Relaxed structures: amorphous Hf71Al29 oxynitride with 33% N

A learned potential made each cell by melting and quenching, and DFT then relaxed it at 0 K.

A cell of the glass, with its volume free (Al11Hf28N21O41), relaxed in r2SCAN+rVV10:
101
Lattice="10.7625 0 0 0 10.7625 0 0 0 10.7625" pbc="T T T"
Hf 3.011 0.185 0.133
O 0.396 2.118 0.556
N 3.195 2.374 0.654
Hf 6.753 6.618 0.683
O 2.931 8.635 0.735
O 4.581 6.191 0.789
Al 9.411 8.834 0.849
Al 6.558 0.233 1.009
N 10.325 4.8 0.979
O 0.181 7.918 0.964
N 4.758 0.127 1.335
Hf 1.509 3.833 1.294
O 9.635 10.444 1.536
N 8.41 7.517 1.625
O 6.856 1.886 1.796
N 6.776 4.906 1.837
Hf 8.376 3.734 1.925
O 1.946 10.761 1.871
Hf 4.638 2.111 2.012
Hf 0.236 0.902 2.18
Hf 3.706 7.465 2.171
N 1.841 5.881 2.329
Hf 10.523 6.383 2.362
O 5.664 7.963 2.386
N 7.081 10.139 2.516
O 9.581 2.148 3.076
N 1.465 2.889 3.185
O 4.11 3.826 3.152
Hf 7.69 8.251 3.367
Hf 5.198 10.079 3.447
Al 2.437 10.507 3.541
N 3.841 1.024 3.646
Hf 7.9 1.021 3.595
N 9.679 4.844 3.626
Al 2.804 5.011 3.595
Hf 5.99 4.785 3.719
N 3.365 8.944 3.74
N 7.229 3.2 4.046
Al 10.651 3.346 4.022
O 3.988 6.293 4.026
O 0.731 10.641 4.102
N 9.724 7.605 4.169
N 7.11 6.368 4.409
O 8.586 9.92 4.43
O 6.245 0.658 4.815
Hf 3.237 2.513 4.918
O 6.295 8.855 5.098
O 2.385 4.469 5.208
Hf 9.056 6.012 5.195
Hf 10.352 9.313 5.233
Hf 3.165 7.75 5.467
N 8.605 1.292 5.732
O 1.159 8.14 5.738
O 0.122 3.304 5.813
N 4.942 3.58 5.801
Al 6.371 7.195 5.848
Hf 6.722 2.513 5.935
O 2.928 1.186 6.294
Hf 7.44 10.24 6.269
Al 1.2 4.605 6.589
O 10.571 5.808 6.65
N 4.805 6.906 6.687
O 3.533 9.219 6.743
O 2.273 6.238 6.88
O 7.761 6.813 6.9
Hf 4.013 4.999 6.975
Hf 9.817 2.133 7.05
N 9.17 9.225 7.068
O 0.397 0.513 7.205
Al 0.816 7.173 7.365
O 6.507 0.968 7.454
O 7.915 3.218 7.514
O 2.411 3.791 7.666
Hf 2.408 10.689 7.671
O 6.407 9.295 7.866
O 1.123 8.808 8.146
Hf 4.6 8.287 8.366
Hf 10.219 10.083 8.623
O 10.481 3.518 8.746
Hf 7.813 7.799 8.658
Al 5.61 0.205 8.813
O 4.59 4.782 8.904
O 9.285 1.171 8.951
O 2.356 1.347 9.129
O 0.333 6.657 9.112
N 4.004 10.154 9.112
Hf 7.272 2.316 9.241
O 5.219 2.136 9.287
O 3.147 7.208 9.301
Hf 3.356 3.02 9.411
O 6.016 7.713 9.747
Hf 9.818 5.204 9.801
N 8.073 6.165 9.841
O 9.047 8.985 9.88
O 6.909 0.36 10.057
Al 10.003 2.402 10.062
Al 3.742 5.779 10.108
O 1.023 10.132 10.128
Hf 1.473 8.152 10.197
O 2.422 4.663 10.395
N 8.441 3.164 10.628

A cell of the glass, with its volume free (Al12Hf27N20O42), relaxed in r2SCAN+rVV10:
101
Lattice="10.6078 0 0 0 10.6078 0 0 0 10.6078" pbc="T T T"
Al 4.974 4.628 0.328
O 5.904 3.045 0.424
O 1.527 0.162 0.488
N 8.902 2.635 0.825
O 10.325 5.214 0.773
Hf 2.523 8.972 0.89
O 6.703 0.506 0.998
O 6.308 5.8 1.003
N 3.412 2.35 1.097
O 1.391 7.242 1.191
Al 2.721 6.029 1.538
O 4.482 10.138 1.69
Hf 5.191 1.67 1.817
O 9.355 7.324 1.753
O 6.408 8.37 1.85
O 9.469 10.179 1.944
O 4.196 4.883 2.142
O 3.597 7.431 2.281
Al 8.42 2.969 2.514
O 1.668 5.005 2.511
Hf 8.282 8.724 2.59
Hf 2.743 3.275 2.743
Hf 10.424 5.827 2.703
Hf 5.481 6.426 2.734
Hf 0.374 0.198 2.946
O 8.591 4.718 2.901
O 1.843 9.457 2.86
O 1.09 2.124 3.019
O 6.76 2.556 2.957
Al 5.39 9.356 3.147
N 4.255 2.128 3.726
O 9.312 1.955 3.799
O 6.974 10.081 3.756
O 0.906 7.204 4.114
O 4.039 9.941 4.231
N 6.166 5.169 4.317
N 8.565 7.471 4.302
N 5.278 7.844 4.264
Hf 2.927 8.201 4.293
N 10.349 4.774 4.636
Hf 5.805 3.075 4.71
Hf 8.196 5.491 4.747
N 10.161 9.959 4.742
Al 3.583 0.842 4.825
O 2.264 3.75 4.82
Hf 0.321 2.83 4.872
Hf 8.214 0.46 4.976
O 3.239 6.254 4.983
Al 10.189 8.05 5.106
O 1.926 1.27 5.362
Hf 1.42 5.527 5.604
Al 4.81 5.642 5.563
N 7.083 1.951 5.784
Hf 6.504 8.229 5.968
O 2.045 8.944 6.012
N 4.694 3.98 6.349
O 4.276 1.144 6.431
O 10.005 1.813 6.465
O 8.256 4.523 6.54
O 0.119 6.915 6.496
Hf 0.822 10.462 6.509
N 7.487 10.027 6.62
Hf 2.998 2.828 6.707
O 5.425 6.691 6.765
N 1.177 3.921 7.099
N 8.049 7.303 7.096
Hf 8.226 2.672 7.339
O 5.187 9.062 7.456
Hf 5.842 0.487 7.59
O 2.731 6.802 7.838
N 10.374 9.23 7.754
Hf 9.305 5.812 7.857
Al 1.129 7.743 7.986
N 1.423 0.964 8.234
Al 5.273 3.834 8.183
Al 0.28 2.518 8.26
Hf 8.294 8.947 8.3
N 6.543 2.439 8.43
Hf 4.58 7.283 8.499
N 3.543 3.238 8.669
O 9.398 3.825 8.74
O 9.301 1.313 8.932
N 0.451 6.227 8.911
Hf 1.982 4.761 9.059
N 5.526 5.375 9.177
O 7.045 10.462 9.215
O 4.504 0.438 9.503
O 6.502 7.98 9.568
Hf 0.143 10.422 9.563
O 8.566 6.327 9.676
O 1.338 8.642 9.705
Hf 2.806 1.699 9.888
N 1.06 3.142 9.895
Al 6.872 6.31 10.032
O 9.302 9.009 10.142
O 4.013 8.377 10.231
Hf 7.494 1.79 10.265
Al 10.036 3.705 10.547
Hf 10.339 7.217 10.538
Hf 5.664 9.625 10.55
O 3.236 5.428 10.556

A cell of the glass, with its volume free (Al11Hf29N21O43), relaxed in r2SCAN+rVV10:
104
Lattice="10.7809 0 0 0 10.7809 0 0 0 10.7809" pbc="T T T"
Hf 7.47 3.422 0.12
N 0.562 5.26 0.135
Al 10.529 6.886 0.235
Hf 4.479 2.716 0.314
O 8.036 1.612 0.64
Hf 7.411 7.102 0.65
N 6.032 8.7 0.729
N 5.435 0.738 0.782
Hf 1.584 0.434 0.881
O 10.212 10.565 0.859
O 3.464 6.933 1.038
Hf 7.264 10.475 1.009
O 9.427 3.679 1.113
O 3.195 9.791 1.088
N 3.401 4.238 1.186
O 9.177 6.28 1.235
O 3.065 1.613 1.632
O 0.51 7.748 1.594
Hf 9.798 1.761 1.684
N 6.075 3.475 1.688
O 8.358 8.738 1.757
Hf 5.064 5.332 1.904
Hf 2.379 8.267 2.183
Hf 10.352 5.02 2.387
Hf 4.352 0.075 2.497
O 1.185 9.996 2.522
O 6.556 6.626 2.561
O 0.811 2.028 2.669
Hf 10.064 9.325 2.65
O 8.849 0.287 2.886
Hf 2.735 3.339 2.948
Al 6.114 8.334 2.873
O 6.297 10.197 3.049
O 1.376 4.838 3.061
O 4.362 8.515 3.231
Al 5.663 2.846 3.406
O 4.254 1.78 3.695
O 9.588 3.179 3.656
N 4.591 4.346 3.795
O 9.965 6.358 3.866
O 2.054 7.821 4.136
O 6.89 1.91 4.281
O 3.144 10.415 4.274
Al 0.27 2.387 4.405
O 7.051 8.185 4.545
O 9.577 9.24 4.647
Hf 7.659 10.287 4.645
Al 3.431 8.741 4.809
O 1.906 2.966 4.868
O 0.605 0.784 5.036
O 7.25 4.683 4.992
Hf 8.281 6.484 5.113
Hf 8.263 2.867 5.292
Al 5.381 5.023 5.271
Hf 0.73 6.799 5.44
Hf 2.676 1.139 5.544
O 4.738 6.638 5.536
O 8.787 0.744 5.758
O 10.338 3.152 6.128
N 1.873 5.484 6.373
N 9.829 6.353 6.443
Hf 10.557 10.293 6.377
N 6.564 10.039 6.471
O 4.392 1.219 6.582
Hf 5.857 7.975 6.558
O 0.934 8.507 6.633
N 3.875 8.988 6.551
Al 1.218 3.841 6.744
O 5.182 4.445 6.956
N 7.362 6.666 6.98
O 1.764 0.116 7.199
O 2.418 2.59 7.216
O 7.924 2.536 7.255
Al 4.933 10.473 7.322
Hf 3.471 5.969 7.598
N 9.117 9.379 7.658
Hf 7.789 0.381 7.778
Al 9.61 2.772 7.919
Hf 9.081 7.361 7.996
Hf 4.495 2.763 8.066
Hf 2.424 9.047 8.133
N 10.087 0.936 8.163
N 5.212 7.058 8.356
O 5.878 0.829 8.534
O 0.469 3.494 8.453
Hf 6.403 5.492 8.729
Hf 1.456 1.571 8.794
N 3.408 4.48 8.963
N 4.258 9.608 9.015
N 2.636 7.215 9.148
O 8.969 3.645 9.388
O 8.057 6.482 9.544
N 3.451 1.597 9.594
N 5.933 3.35 9.56
Hf 9.97 10.103 9.57
O 10.215 8.033 9.742
O 1.344 10.311 9.696
O 7.965 10.377 9.836
Al 4.783 0.283 9.9
Hf 4.596 7.885 10.154
Al 10.578 3.716 10.252
Hf 2.544 5.489 10.507
N 0.494 2.017 10.727
N 5.866 5.88 10.775

A cell of the glass, with its volume free (Al11Hf28N21O41), relaxed in r2SCAN+rVV10:
101
Lattice="10.6944 0 0 0 10.6944 0 0 0 10.6944" pbc="T T T"
O 10.183 5.826 0.039
N 5.526 0.247 0.156
N 2.737 1.88 0.159
Hf 8.648 4.61 0.256
O 6.635 8.549 0.54
O 4.871 5.284 0.557
O 8.336 0.36 0.815
O 0.185 0.864 0.767
Hf 2.865 6.514 0.943
Hf 1.095 2.948 1.338
O 0.888 9.064 1.34
N 2.56 4.469 1.41
N 7.274 5.981 1.356
O 9.134 8.304 1.355
Hf 4.707 9.15 1.358
N 7.727 3.107 1.522
O 3.109 10.425 1.526
O 5.021 2.699 1.577
Hf 6.719 1.285 1.702
Al 3.687 1.385 1.98
Hf 6.191 4.451 2.118
Hf 9.863 10.092 2.139
O 1.07 6.583 2.184
N 10.338 3.986 2.429
Hf 7.493 7.795 2.469
O 3.213 7.959 2.454
O 5.119 0.53 2.913
Al 1.445 8.09 3.017
Al 3.199 4.137 3.14
O 5.555 8.199 3.072
N 2.605 2.32 3.16
Al 0.531 5.314 3.289
O 8.097 9.684 3.334
O 10.517 0.823 3.448
Hf 8.839 3.123 3.489
O 4.754 4.973 3.514
O 7.735 1.448 3.562
N 10.596 8.759 3.815
O 7.304 4.33 3.901
O 8.012 6.96 4.168
Al 4.08 7.901 4.248
N 1.97 4.677 4.397
Al 4.96 0.164 4.609
O 2.329 7.504 4.614
Al 7.97 0.111 4.73
O 10.614 6.176 4.811
Al 9.509 7.571 4.846
Hf 1.564 2.682 4.917
O 3.95 9.511 4.974
O 10.179 2.925 5.102
Hf 0.218 10.329 5.052
Hf 6.128 5.316 5.237
O 6.445 0.221 5.531
Al 1.621 6.135 5.463
O 1.717 0.771 5.643
O 4.989 7.017 5.673
O 4.165 1.2 5.813
N 9.304 0.3 6.058
N 5.25 3.938 6.376
O 9.062 8.324 6.437
O 7.415 5.688 6.746
O 2.379 2.952 6.833
O 1.06 9.333 6.793
Hf 3.043 10.389 6.792
Hf 5.77 1.815 6.894
Hf 9.458 2.283 6.896
N 7.575 2.771 6.898
N 2.116 6.032 7.202
Hf 3.521 4.548 7.471
Al 4.943 7.45 7.452
O 3.562 8.536 7.608
O 0.017 3.69 7.709
Hf 8.392 7.024 7.962
Hf 9.838 9.801 7.95
O 5.507 0.162 8.182
Hf 6.738 4.221 8.191
Hf 1.668 7.832 8.17
N 10.395 6.907 8.332
O 10.556 1.159 8.436
O 4.986 5.881 8.399
O 6.346 8.094 8.411
N 2.766 0.504 8.69
Hf 1.612 2.338 8.683
O 8.302 0.35 8.789
N 5.063 2.813 8.88
Hf 0.566 5.105 9.061
N 2.48 4.196 9.223
O 8.69 8.635 9.316
Al 4.478 1.006 9.45
N 7.646 5.679 9.411
N 0.62 9.333 9.395
O 8.098 3.11 9.529
Hf 6.824 9.866 9.541
Hf 9.315 1.629 10.128
O 1.677 6.859 10.053
N 0.017 3.259 10.286
Hf 6.008 6.746 10.333
Hf 3.891 3.586 10.554
Hf 10.385 7.827 10.551
N 4.187 7.824 10.661
Hf 1.774 10.537 10.689

A cell of the glass, with its volume free (Al12Hf27N20O42), relaxed in r2SCAN+rVV10:
101
Lattice="10.7747 0 0 0 10.7747 0 0 0 10.7747" pbc="T T T"
O 3.349 4.084 0.155
Al 7.18 2.712 0.339
Hf 6.585 7.335 0.39
O 10.715 9.784 0.375
Hf 9.69 5.025 0.628
O 2.332 1.535 0.845
N 8.69 6.876 0.803
O 5.302 5.812 0.988
O 2.806 9.783 1.023
N 8 1.245 1.127
N 0.86 4.068 1.052
O 2.364 7.118 1.209
O 5.178 0.653 1.427
Hf 1.137 0.059 1.573
Hf 2.424 5.143 1.648
N 6.402 3.269 1.947
O 10.489 1.442 1.978
Hf 6.987 10.354 1.954
N 6.548 8.27 2.242
Al 5.373 4.683 2.335
Al 0.304 3.034 2.514
Al 8.494 7.83 2.529
N 9.568 4.205 2.589
Al 5.455 1.855 2.716
O 3.75 4.068 2.795
Hf 8.296 2.44 3.034
Hf 1.742 7.831 3.039
N 10.453 7.751 2.954
O 8.66 9.661 2.98
O 1.205 9.967 3.364
N 1.54 5.773 3.536
N 6.814 0.905 3.584
Al 5.494 7.606 3.579
O 3.79 8.208 3.581
O 5.6 5.791 3.66
O 1.511 2.52 3.769
Hf 10.037 5.833 3.817
N 8.2 6.837 4.115
O 4.489 1.971 4.206
Al 3.14 3.109 4.164
Hf 10.195 9.436 4.236
O 7.508 3.891 4.486
N 9.557 2.142 4.633
Al 7.028 5.565 4.651
O 1.651 7.912 5.157
N 5.744 7.858 5.392
Hf 6.068 0.937 5.51
Hf 0.554 1.648 5.56
O 2.856 4.134 5.583
Hf 1.769 5.856 5.622
Hf 3.717 8.552 5.602
N 10.388 5.117 5.707
O 9.798 8.2 5.82
Hf 8.767 3.454 6.03
Hf 7.699 8.043 6.05
O 7.648 10.137 6.032
N 10.742 10.562 5.972
O 4.724 10.302 6.15
O 2.383 1.64 6.436
O 7.195 5.801 6.423
O 3.56 6.773 6.544
N 7.409 1.995 6.69
O 2.384 9.512 6.939
Hf 8.989 0.456 7.127
O 4.906 1.979 7.051
O 10.195 2.19 7.214
Hf 0.488 8.802 7.24
Al 9.956 5.816 7.424
Hf 5.497 6.435 7.364
O 0.884 6.556 7.408
Hf 3.307 3.315 7.457
Hf 3.492 0.357 7.602
O 6.649 8.231 7.806
N 4.757 4.616 7.856
O 9.188 4.325 8.003
O 9.311 7.29 8.214
Al 6.372 1.964 8.308
O 9.903 9.84 8.462
O 1.785 4.327 8.581
Al 9.362 2.821 8.943
O 5.403 0.497 8.979
N 8.158 1.27 8.999
Al 1.579 6.162 9.021
N 3.132 1.912 9.082
Hf 6.528 9.622 9.197
O 1.167 8.132 9.294
O 3.087 10.043 9.281
O 6.182 6.27 9.364
O 3.277 6.454 9.517
O 6.044 3.008 9.781
Hf 4.905 4.782 9.848
O 10.662 2.006 9.889
Hf 9.871 8.041 10.033
O 0.083 6.032 10.057
Hf 1.716 2.938 10.174
Hf 3.094 8.316 10.359
N 5.178 8.746 10.362
O 8.586 3.671 10.482
Hf 9.244 0.402 10.553
Hf 3.847 0.548 10.638
N 8.001 9.368 10.602

A cell of the glass, with its volume free (Al11Hf28N21O41), relaxed in r2SCAN+rVV10:
101
Lattice="10.659 0 0 0 10.659 0 0 0 10.659" pbc="T T T"
Hf 7.372 9.038 0.03
O 5.273 8.224 0.616
Al 4.736 10.372 0.552
N 4.596 1.534 0.816
O 9.244 3.194 0.802
Hf 2.334 8.426 0.877
N 0.921 6.358 1.15
O 8.86 0.483 1.211
Al 7.213 1.241 1.232
O 1.321 3.491 1.164
Hf 2.826 5.293 1.186
Al 10.171 1.735 1.294
O 8.542 8.227 1.398
O 6.406 10.31 1.376
Hf 10.119 4.942 1.577
O 8.309 5.694 1.694
Hf 6.569 4.723 1.946
Hf 10.097 9.617 1.945
O 3.671 9.726 1.941
O 4.553 4.27 2.031
N 3.272 6.964 2.399
N 6.823 2.611 2.458
O 6.228 6.694 2.622
N 1.168 8.779 2.607
N 0.461 0.817 2.654
Hf 4.722 2.338 2.738
Hf 4.863 8.153 2.691
O 2.983 1.361 3.036
O 10.231 3.54 3.228
Hf 8.19 7.108 3.238
Hf 1.517 2.757 3.272
O 1.981 4.871 3.314
Hf 1.197 6.869 3.347
Hf 2.311 10.227 3.511
N 9.949 6.094 3.7
O 9.095 8.958 3.658
O 7.156 4.804 3.948
O 6.242 9.006 4.041
O 3.58 3.336 4.322
N 8.59 1.006 4.534
O 5.447 1.583 4.623
Hf 7.275 2.57 4.608
Al 9.905 4.497 4.714
N 3.644 8.932 4.674
Hf 7.831 9.876 4.94
Hf 3.308 5.267 5.033
O 1.03 2.227 5.13
O 1.214 9.946 5.211
Hf 10.41 0.65 5.438
N 1.821 6.806 5.361
O 4.99 6.36 5.478
O 7.576 7.322 5.585
Al 4.36 2.565 5.788
N 8.555 3.876 5.797
Hf 5.251 8.378 5.802
Hf 6.893 5.284 5.89
O 5.761 3.663 6.031
O 0.41 4.539 6.125
Hf 2.258 8.617 6.327
O 9.355 9.546 6.301
O 3.172 1.411 6.493
Al 0.669 6.186 6.681
N 3.149 4.228 6.77
O 6.731 9.549 6.772
O 7.45 1.696 6.927
Hf 1.534 2.823 7.077
Al 8.905 2.662 7.153
N 10.369 1.507 7.33
N 4.032 8.912 7.443
Hf 8.395 8.247 7.511
N 9.938 6.861 7.73
O 7.539 5.626 7.841
O 1.791 6.848 7.921
O 1.489 9.917 7.885
Hf 3.37 0.247 8.214
Hf 6.91 0.551 8.417
O 4.989 1.527 8.421
Al 9.211 5.32 8.457
O 4.912 6.152 8.522
O 8.942 3.593 8.641
Hf 3.048 5.265 8.593
O 2.208 1.764 8.834
O 1.14 4.128 8.759
N 8.571 9.809 9.027
Hf 10.627 10.648 9.044
Al 6.49 5.816 9.231
O 6.897 7.579 9.298
Hf 4.569 8.066 9.318
O 5.709 9.933 9.544
Hf 0.544 7.029 9.751
Hf 5.093 2.773 10.038
N 7.158 1.743 10.075
Al 1.644 2.928 10.091
Al 8.083 3.301 10.142
N 3.369 3.992 10.148
O 9.684 5.675 10.122
O 3.332 9.743 10.088
N 2.872 6.887 10.181
O 0.322 1.486 10.369
N 6.587 4.439 10.418
N 0.424 8.975 10.511
